Relaxed structures from a DFT study of Cr on Ga's site at the threading screw (c-type) dislocation in GaN (P63mc)

They can include metastable forms and reference structures, such as a clean host or a free molecule. Learned potentials proposed many of the starting structures, and made any amorphous part.

The defect in the dipole's cell (CrGa335N336, charge +1, net moment 2 μB), relaxed in r2SCAN:
672
Lattice="17.5781 -19.2567 2.5678 20.6375 19.2567 -2.5087 0 0 10.3674" pbc="T T T"
N 15.383 13.296 -1.382
N 16.968 10.534 -1.335
N 23.314 10.561 -1.31
N 24.894 13.329 -1.3
N 20.14 10.551 -1.244
N 18.546 13.312 -1.188
N 21.721 13.323 -1.165
N 20.116 16.083 -0.951
N 23.291 16.094 -0.997
Ga 13.751 8.695 -0.911
Ga 26.523 8.733 -0.9
Ga 15.349 11.447 -0.793
Ga 15.346 5.948 -0.656
Ga 24.929 5.987 -0.687
Ga 16.943 8.701 -0.681
Ga 23.332 8.728 -0.673
Ga 24.925 11.479 -0.741
Ga 20.138 8.717 -0.599
Ga 18.538 11.458 -0.617
Ga 21.732 11.47 -0.601
Ga 16.939 14.204 -0.568
Ga 18.544 5.964 -0.507
Ga 21.737 5.979 -0.513
Ga 20.129 14.212 -0.462
Ga 23.321 14.223 -0.516
N 4.248 3.24 -0.256
Ga 16.955 3.214 -0.324
Ga 20.146 3.227 -0.272
Ga 23.334 3.246 -0.337
Ga 18.523 16.956 -0.243
Ga 21.706 16.966 -0.23
Ga 12.197 0.462 0.018
Ga 15.384 0.468 -0.007
Ga 18.568 0.472 0.01
Ga 21.743 0.487 0.023
Ga 24.904 0.51 0.002
N 32.808 3.214 -0.016
N 7.496 3.23 0.056
N 9.264 0.389 0.23
Ga 2.632 2.288 0.225
Ga 5.828 2.286 0.348
Ga 23.383 -2.269 0.41
Ga 34.456 2.263 0.371
N 31.24 5.986 0.449
N 28.262 -3.175 0.533
Ga 13.824 -2.282 0.479
N 9.054 5.949 0.503
Ga 31.245 2.262 0.628
N 29.603 3.271 0.595
Ga 26.581 -2.254 0.658
N 10.621 8.703 0.702
N 29.657 8.737 0.719
Ga 24.978 -5.029 0.799
N 8.947 -3.144 0.768
N 10.741 3.213 0.807
Ga 32.872 5.026 0.828
N 7.428 -5.923 0.909
Ga 12.242 -5.02 0.901
Ga 10.632 -2.242 0.932
Ga 9.051 2.385 0.87
Ga 7.394 5.029 0.872
N 28.065 5.977 0.908
N 12.223 5.944 0.974
N 13.793 8.698 1.045
Ga 10.65 -7.766 1.129
Ga 26.567 -7.791 1.094
N 26.485 8.735 1.055
Ga 28.153 -5.016 1.217
N 31.402 -3.186 1.162
Ga 8.986 7.775 1.154
N 15.389 11.444 1.161
N 24.898 11.498 1.215
N 5.812 -3.162 1.307
N 26.511 3.173 1.328
Ga 29.725 5.058 1.284
N 15.374 5.921 1.301
N 24.91 5.952 1.269
N 16.965 8.689 1.274
N 23.316 8.72 1.281
N 18.553 11.465 1.336
Ga 9.061 -4.982 1.353
N 28.69 0.42 1.356
N 13.802 3.138 1.439
Ga 10.584 5.022 1.392
N 18.555 5.934 1.448
N 21.736 5.946 1.442
N 20.141 8.706 1.355
N 21.725 11.48 1.353
N 16.972 14.226 1.387
N 23.306 14.254 1.439
Ga 7.477 -7.766 1.486
Ga 29.74 -7.799 1.459
N 34.525 -3.175 1.522
Ga 12.165 7.784 1.542
Ga 28.116 7.815 1.527
N 20.135 14.238 1.492
Ga 29.769 -2.269 1.564
N 16.974 3.167 1.633
N 23.341 3.178 1.621
Ga 31.337 -5.051 1.7
N 7.161 -0.369 1.656
N 20.156 3.181 1.684
Ga 13.758 10.533 1.655
Ga 26.522 10.571 1.705
N 18.543 16.995 1.711
N 21.71 17.003 1.724
Ga 5.875 -5.028 1.776
N 1.024 -0.409 1.846
N 4.163 -0.389 1.799
Ga 28.174 2.314 1.779
Ga 26.541 5.066 1.8
Ga 15.348 7.782 1.843
Ga 24.934 7.813 1.838
Ga 7.395 -2.251 1.881
N 32.915 -0.389 1.857
N 36.076 -0.413 1.913
N 15.411 0.396 1.949
Ga 13.752 5.027 1.87
Ga 16.951 10.527 1.896
Ga 23.335 10.561 1.92
Ga 15.369 13.256 1.851
Ga 24.927 13.321 1.928
N 29.689 -0.312 1.959
N 12.249 0.291 1.973
N 18.581 0.421 1.966
N 21.751 0.431 1.981
N 24.926 0.409 1.978
Ga 18.546 7.792 1.998
Ga 21.74 7.806 1.998
Ga 20.141 10.548 1.986
Ga 18.543 13.287 2.042
Ga 12.229 2.22 2.052
Ga 16.95 5.043 2.099
Ga 23.342 5.063 2.081
Ga 21.733 13.303 2.064
N 18.608 -16.023 2.243
Ga 4.248 -2.278 2.18
Ga 32.922 -2.302 2.16
N 2.619 2.353 2.181
Ga 20.146 5.055 2.164
Ga 23.321 16.059 2.23
N 15.393 -16.03 2.294
N 17.015 -2.335 2.281
N 20.205 -2.325 2.273
Ga 8.804 0.343 2.304
Ga 15.379 2.289 2.318
Ga 24.946 2.324 2.29
N 34.442 2.34 2.332
N 5.805 2.381 2.298
Ga 20.127 16.043 2.277
N 13.835 -2.36 2.431
N 23.403 -2.322 2.373
Ga 18.561 2.303 2.401
Ga 21.747 2.318 2.406
N 17 -13.29 2.493
N 20.212 -13.286 2.506
N 18.612 -5.071 2.488
N 21.81 -5.066 2.546
N 13.791 -13.29 2.638
N 18.608 -10.55 2.602
N 17.01 -7.813 2.626
N 20.212 -7.809 2.619
N 15.418 -5.079 2.581
N 26.625 -2.358 2.63
Ga 2.602 0.463 2.582
Ga 5.716 0.475 2.578
N 31.231 2.4 2.611
N 23.426 -13.29 2.69
N 15.403 -10.552 2.674
N 21.815 -10.549 2.684
Ga 16.997 -0.452 2.703
Ga 20.158 -0.445 2.714
Ga 34.507 0.441 2.681
Ga 31.447 0.531 2.686
Ga 37.662 0.454 2.659
Ga 17.014 -16.974 2.793
N 13.813 -7.813 2.786
N 23.412 -7.808 2.764
N 25.005 -5.072 2.756
Ga 13.842 -0.458 2.751
Ga 23.292 -0.435 2.763
N 8.965 2.271 2.825
N 7.423 5.061 2.825
N 32.845 5.077 2.784
N 25.017 -10.552 2.921
N 12.204 -10.53 2.894
N 12.231 -5.089 2.853
N 10.677 -2.421 2.892
Ga 26.233 -0.567 2.94
Ga 18.607 -3.204 2.984
Ga 21.783 -3.2 3.033
Ga 4.203 3.213 2.971
Ga 15.417 -14.227 3.112
Ga 18.607 -14.222 3.052
Ga 21.793 -14.222 3.143
N 10.609 -7.768 3.086
N 26.603 -7.801 3.05
Ga 15.439 -3.21 3.066
Ga 10.715 -0.534 3.103
N 9.033 7.767 3.112
Ga 17.015 -11.472 3.229
Ga 20.2 -11.469 3.237
Ga 17.023 -5.963 3.203
Ga 20.201 -5.957 3.189
N 28.195 -5.057 3.176
Ga 24.959 -3.22 3.223
Ga 32.876 3.201 3.202
N 29.634 5.022 3.247
Ga 15.429 -8.72 3.334
Ga 18.611 -8.716 3.255
Ga 21.792 -8.715 3.327
Ga 23.378 -5.96 3.326
N 9.008 -4.989 3.314
Ga 7.378 3.179 3.268
Ga 13.828 -11.468 3.374
Ga 23.384 -11.471 3.404
N 7.431 -7.751 3.444
N 29.784 -7.798 3.416
Ga 13.851 -5.972 3.377
Ga 12.3 -3.239 3.359
N 10.629 4.971 3.353
Ga 24.974 -8.719 3.548
N 29.916 -2.478 3.5
N 12.205 7.753 3.5
N 28.069 7.793 3.484
Ga 12.24 -8.698 3.558
Ga 26.556 -5.964 3.631
N 13.789 10.531 3.611
Ga 10.656 -11.452 3.663
Ga 10.653 -5.93 3.717
N 31.41 -5.082 3.652
N 5.842 -4.978 3.734
N 27.96 2.189 3.719
Ga 8.98 5.923 3.728
Ga 31.291 5.946 3.678
N 26.487 10.564 3.66
Ga 28.194 -3.242 3.763
N 7.427 -2.17 3.84
Ga 29.641 3.192 3.834
N 13.798 4.987 3.827
N 26.47 5.026 3.755
N 15.378 7.766 3.798
N 24.9 7.796 3.793
N 16.964 10.539 3.849
N 15.372 13.308 3.804
Ga 9.063 -8.688 3.888
Ga 28.151 -8.72 3.881
Ga 10.573 8.695 3.93
Ga 29.703 8.723 3.946
N 20.138 10.554 3.94
N 23.313 10.561 3.874
N 24.893 13.329 3.884
Ga 9.077 -3.163 3.973
N 12.244 2.177 3.998
Ga 10.566 3.137 3.999
N 23.311 5.037 4.034
N 18.554 7.781 3.951
N 21.727 7.794 3.951
N 18.541 13.317 3.997
N 21.719 13.325 4.019
Ga 29.75 -5.975 4.053
Ga 7.476 -5.926 4.136
N 32.977 -2.269 4.111
N 4.252 -2.231 4.136
Ga 29.74 -0.689 4.099
N 16.97 5.013 4.054
N 20.143 5.028 4.117
Ga 28.112 5.972 4.136
N 24.877 2.271 4.241
Ga 12.155 5.93 4.201
N 20.11 16.086 4.234
N 23.288 16.094 4.187
N 15.385 2.248 4.272
Ga 13.75 8.697 4.272
Ga 26.523 8.73 4.284
Ga 31.387 -3.303 4.42
N 18.562 2.266 4.356
N 21.732 2.276 4.359
Ga 15.345 11.455 4.391
Ga 24.925 11.478 4.443
Ga 5.894 -3.173 4.532
N 2.642 0.503 4.535
N 5.847 0.537 4.511
Ga 26.519 3.237 4.537
Ga 15.345 5.95 4.528
Ga 24.929 5.984 4.498
Ga 16.941 8.705 4.503
Ga 23.332 8.727 4.511
N 31.303 0.398 4.635
N 34.489 0.48 4.636
N 37.669 0.492 4.614
Ga 20.136 8.719 4.585
Ga 18.536 11.461 4.567
Ga 21.731 11.471 4.583
Ga 16.932 14.211 4.617
N 17.004 -16.916 4.75
Ga 34.524 -3.231 4.749
N 13.777 -0.507 4.707
N 16.976 -0.49 4.658
N 20.154 -0.482 4.668
N 23.305 -0.474 4.714
Ga 13.743 3.2 4.661
Ga 18.542 5.966 4.677
Ga 21.735 5.981 4.671
Ga 20.126 14.214 4.722
Ga 23.32 14.223 4.668
N 26.347 -0.493 4.813
Ga 23.326 3.25 4.844
N 18.598 -3.227 4.939
Ga 7.505 -0.402 4.896
Ga 27.988 0.479 4.862
N 4.249 3.241 4.928
Ga 16.952 3.215 4.86
Ga 20.142 3.229 4.912
Ga 18.514 16.959 4.942
N 18.603 -14.174 5.006
N 15.392 -3.231 5.022
N 21.801 -3.224 4.988
Ga 4.256 -0.448 5.033
Ga 21.702 16.966 4.954
N 15.403 -14.18 5.068
N 21.802 -14.165 5.097
N 20.211 -5.965 5.143
Ga 1.056 -0.46 5.076
Ga 32.896 -0.509 5.087
Ga 36.086 -0.475 5.143
N 10.464 -0.405 5.084
N 17.005 -11.443 5.183
N 20.208 -11.438 5.19
N 18.609 -8.704 5.208
N 17.005 -5.967 5.157
N 25.005 -3.227 5.178
Ga 12.196 0.462 5.202
Ga 15.381 0.469 5.177
Ga 18.559 0.473 5.197
Ga 21.719 0.49 5.221
N 7.496 3.231 5.24
N 32.807 3.209 5.164
N 13.803 -11.443 5.329
N 15.404 -8.705 5.288
N 21.814 -8.706 5.281
N 13.795 -5.962 5.334
N 23.415 -5.967 5.282
N 12.166 -3.205 5.322
Ga 24.836 0.543 5.255
N 23.412 -11.449 5.358
N 9.263 0.389 5.415
Ga 2.633 2.289 5.409
Ga 15.419 -16.058 5.52
Ga 18.602 -16.049 5.471
N 12.198 -8.7 5.515
N 25.016 -8.717 5.504
Ga 17.003 -2.283 5.51
Ga 20.186 -2.28 5.502
Ga 5.828 2.287 5.532
N 10.606 -11.463 5.62
N 26.617 -5.956 5.589
Ga 23.367 -2.268 5.596
Ga 34.461 2.262 5.553
N 31.231 5.966 5.634
Ga 17.012 -13.302 5.722
Ga 20.194 -13.297 5.735
N 10.589 -5.933 5.676
Ga 18.606 -5.037 5.719
N 28.237 -3.162 5.712
Ga 13.822 -2.282 5.663
N 9.054 5.95 5.687
Ga 18.606 -10.546 5.832
N 9.019 -8.698 5.844
N 28.198 -8.727 5.838
Ga 20.201 -7.791 5.85
Ga 15.423 -5.038 5.812
Ga 21.791 -5.034 5.777
Ga 31.259 2.246 5.812
N 29.577 3.205 5.779
Ga 13.832 -13.301 5.864
Ga 23.377 -13.304 5.916
Ga 15.423 -10.547 5.904
Ga 21.792 -10.547 5.914
Ga 17.016 -7.793 5.857
Ga 26.538 -2.271 5.871
N 10.621 8.706 5.886
N 29.656 8.732 5.902
Ga 13.832 -7.79 6.017
Ga 23.386 -7.794 5.994
N 29.786 -5.951 6.009
Ga 24.969 -5.033 5.994
N 8.946 -3.144 5.952
N 10.741 3.214 5.991
Ga 32.873 5.02 6.013
Ga 24.978 -10.558 6.149
Ga 12.238 -10.543 6.122
N 7.428 -5.924 6.093
Ga 12.241 -5.021 6.085
Ga 10.631 -2.242 6.116
Ga 9.052 2.385 6.054
Ga 7.394 5.03 6.055
N 28.066 5.966 6.089
N 12.223 5.945 6.158
N 13.793 8.7 6.228
N 26.486 8.732 6.239
Ga 10.649 -7.767 6.313
Ga 26.566 -7.79 6.279
Ga 8.986 7.776 6.338
N 15.386 11.451 6.345
Ga 28.148 -5.008 6.398
N 31.356 -3.154 6.359
N 24.898 11.497 6.398
Ga 9.061 -4.982 6.538
N 5.81 -3.162 6.491
N 26.507 3.17 6.498
Ga 29.717 5.029 6.459
N 15.374 5.922 6.485
N 24.909 5.953 6.453
N 16.964 8.691 6.457
N 20.14 8.707 6.539
N 23.316 8.72 6.465
N 18.551 11.468 6.52
N 21.725 11.481 6.536
Ga 29.738 -7.794 6.643
N 13.803 3.138 6.622
Ga 10.584 5.023 6.575
N 18.555 5.934 6.632
N 21.735 5.946 6.626
N 16.969 14.233 6.57
N 23.306 14.254 6.623
Ga 7.476 -7.768 6.67
N 34.509 -3.165 6.706
Ga 12.165 7.785 6.725
Ga 28.117 7.807 6.71
N 20.134 14.239 6.675
Ga 29.722 -2.199 6.763
N 7.161 -0.37 6.84
N 28.24 0.375 6.838
N 16.976 3.166 6.817
N 23.343 3.181 6.803
Ga 13.757 10.535 6.839
Ga 31.321 -5.034 6.883
N 20.159 3.179 6.868
Ga 26.523 10.569 6.888
N 18.538 16.997 6.895
N 21.708 17.004 6.908
Ga 5.874 -5.029 6.96
N 1.018 -0.408 7.031
N 4.161 -0.389 6.983
Ga 28.155 2.312 6.968
Ga 26.538 5.057 6.974
Ga 15.348 7.783 7.026
Ga 24.934 7.812 7.021
Ga 15.363 13.266 7.032
Ga 7.394 -2.251 7.065
N 32.865 -0.369 7.055
N 36.06 -0.409 7.101
N 15.414 0.396 7.133
Ga 13.753 5.027 7.054
Ga 16.949 10.531 7.079
Ga 23.334 10.561 7.103
Ga 24.927 13.321 7.112
N 29.519 -0.263 7.214
N 12.25 0.291 7.157
N 18.59 0.42 7.152
N 21.778 0.427 7.176
N 24.986 0.421 7.202
Ga 12.23 2.22 7.237
Ga 18.545 7.793 7.181
Ga 21.74 7.807 7.181
Ga 20.14 10.549 7.17
Ga 18.54 13.29 7.225
Ga 21.732 13.304 7.248
Ga 32.9 -2.289 7.345
Ga 16.951 5.043 7.283
Ga 20.147 5.054 7.348
Ga 23.342 5.064 7.265
N 18.609 -16.022 7.427
Ga 4.247 -2.278 7.364
N 2.618 2.353 7.365
Ga 23.319 16.059 7.414
N 15.395 -16.03 7.477
N 17.016 -2.335 7.465
N 20.208 -2.325 7.457
Ga 8.803 0.343 7.488
Ga 15.381 2.289 7.502
Ga 24.951 2.33 7.48
N 34.443 2.345 7.513
N 5.805 2.381 7.481
Ga 20.124 16.045 7.461
N 13.836 -2.36 7.614
N 23.41 -2.318 7.552
Ga 18.564 2.302 7.586
Ga 21.754 2.314 7.589
N 17.001 -13.29 7.677
N 20.212 -13.284 7.689
N 18.613 -5.07 7.672
N 21.812 -5.061 7.731
N 13.789 -13.293 7.821
N 18.608 -10.549 7.786
N 17.01 -7.813 7.81
N 20.213 -7.807 7.803
N 15.418 -5.079 7.765
N 26.636 -2.314 7.834
Ga 2.599 0.463 7.766
Ga 5.715 0.475 7.762
Ga 37.654 0.455 7.844
N 31.236 2.424 7.798
N 23.426 -13.289 7.874
N 15.402 -10.553 7.858
N 21.816 -10.546 7.869
N 23.415 -7.799 7.949
N 25.01 -5.042 7.949
Ga 13.844 -0.459 7.935
Ga 17.002 -0.452 7.887
Ga 20.178 -0.445 7.897
Ga 23.369 -0.431 7.94
Ga 34.48 0.447 7.866
Ga 31.359 0.544 7.875
Ga 17.016 -16.973 7.976
N 13.812 -7.815 7.97
N 12.231 -5.09 8.037
Ga 26.638 -0.395 7.958
N 8.965 2.27 8.009
N 7.423 5.061 8.009
N 32.85 5.082 7.969
N 12.2 -10.537 8.078
N 25.018 -10.55 8.105
N 10.677 -2.421 8.076
Ga 18.607 -14.221 8.236
N 26.603 -7.795 8.235
Ga 15.44 -3.21 8.249
Ga 18.611 -3.202 8.167
Ga 21.795 -3.191 8.214
Ga 4.202 3.212 8.154
Ga 15.418 -14.227 8.296
Ga 21.794 -14.221 8.327
N 10.608 -7.77 8.27
Ga 10.715 -0.535 8.287
N 9.033 7.767 8.296
Ga 17.015 -11.472 8.413
Ga 20.201 -11.467 8.421
Ga 18.612 -8.714 8.438
Ga 17.024 -5.962 8.386
Ga 20.204 -5.954 8.372
N 28.199 -5.053 8.356
Ga 24.991 -3.163 8.407
Ga 32.883 3.206 8.39
N 29.642 5.049 8.417
Ga 15.429 -8.72 8.518
Ga 21.795 -8.71 8.511
Ga 23.386 -5.946 8.509
N 9.008 -4.99 8.498
Ga 12.3 -3.24 8.543
Ga 7.378 3.179 8.452
N 10.629 4.971 8.537
Ga 13.827 -11.469 8.557
Ga 23.385 -11.47 8.588
N 7.432 -7.753 8.627
N 29.785 -7.794 8.6
Ga 13.851 -5.973 8.561
Ga 12.238 -8.702 8.742
Ga 24.974 -8.715 8.731
N 29.887 -2.413 8.725
N 12.206 7.752 8.683
N 28.07 7.799 8.667
Ga 10.652 -11.462 8.845
Ga 26.556 -5.955 8.81
N 31.401 -5.063 8.833
N 13.792 10.528 8.795
N 26.488 10.566 8.844
Ga 10.653 -5.932 8.9
N 5.842 -4.979 8.918
Ga 28.181 -3.235 8.931
N 28.003 2.248 8.923
N 26.474 5.036 8.933
Ga 8.98 5.923 8.911
Ga 31.298 5.96 8.859
N 7.426 -2.171 9.024
Ga 29.669 3.234 9.016
N 13.799 4.986 9.011
N 15.379 7.764 8.982
N 24.9 7.799 8.976
Ga 9.063 -8.691 9.071
Ga 28.151 -8.717 9.064
N 18.556 7.779 9.134
N 21.729 7.793 9.135
Ga 10.573 8.694 9.113
Ga 29.705 8.727 9.129
Ga 29.749 -5.97 9.238
Ga 9.077 -3.164 9.156
N 12.245 2.177 9.182
Ga 10.566 3.136 9.183
N 16.971 5.012 9.237
N 23.314 5.035 9.219
Ga 7.476 -5.928 9.32
N 32.972 -2.256 9.291
N 4.251 -2.231 9.32
Ga 29.597 -0.6 9.279
N 20.146 5.026 9.301
Ga 28.116 5.98 9.319
N 24.896 2.282 9.435
Ga 12.155 5.929 9.385
N 15.387 2.248 9.456
N 18.566 2.266 9.54
N 21.74 2.276 9.543
Ga 31.373 -3.278 9.593
Ga 5.894 -3.174 9.716
N 2.639 0.502 9.719
N 5.846 0.536 9.694
Ga 26.529 3.266 9.735
N 16.982 -0.489 9.841
N 31.235 0.412 9.835
N 34.467 0.484 9.817
N 37.661 0.492 9.797
Ga 13.744 3.199 9.845
N 17.004 -16.916 9.933
Ga 34.516 -3.224 9.932
N 13.779 -0.507 9.891
N 20.169 -0.481 9.851
N 23.342 -0.478 9.895
N 26.49 -0.487 9.969
N 18.603 -3.225 10.122
Ga 7.505 -0.402 10.079
N 18.604 -14.174 10.19
N 15.395 -3.23 10.206
N 21.812 -3.219 10.172
Ga 4.255 -0.448 10.216
Cr 27.884 0.719 10.175
N 15.405 -14.18 10.252
N 21.802 -14.166 10.28
N 17.007 -5.966 10.34
N 20.214 -5.963 10.326
Ga 1.051 -0.459 10.259
Ga 32.857 -0.496 10.258
Ga 36.072 -0.471 10.323
N 10.465 -0.405 10.267
N 17.006 -11.442 10.366
N 20.209 -11.438 10.374
N 18.61 -8.703 10.392
N 25.028 -3.212 10.369
N 13.805 -11.44 10.512
N 23.412 -11.448 10.542
N 15.405 -8.704 10.472
N 21.816 -8.704 10.465
N 13.797 -5.96 10.517
N 23.421 -5.963 10.465
N 12.167 -3.204 10.506
Ga 15.419 -16.058 10.704
Ga 18.602 -16.05 10.655
N 12.2 -8.697 10.698
N 25.018 -8.716 10.688
Ga 17.006 -2.283 10.693
Ga 20.193 -2.279 10.684
N 10.61 -11.454 10.801
N 26.624 -5.956 10.77
Ga 17.013 -13.302 10.906
Ga 20.195 -13.297 10.918
N 10.59 -5.932 10.86
Ga 18.609 -5.036 10.902
Ga 13.836 -13.297 11.048
Ga 18.607 -10.545 11.016
N 9.02 -8.695 11.027
N 28.199 -8.728 11.022
Ga 17.018 -7.791 11.041
Ga 20.203 -7.79 11.033
Ga 15.425 -5.037 10.995
Ga 21.795 -5.033 10.958
Ga 23.378 -13.304 11.1
Ga 15.425 -10.545 11.088
Ga 21.793 -10.546 11.097
Ga 13.833 -7.788 11.2
Ga 23.388 -7.792 11.176
N 29.793 -5.957 11.195
Ga 24.979 -10.558 11.333
Ga 12.241 -10.538 11.305
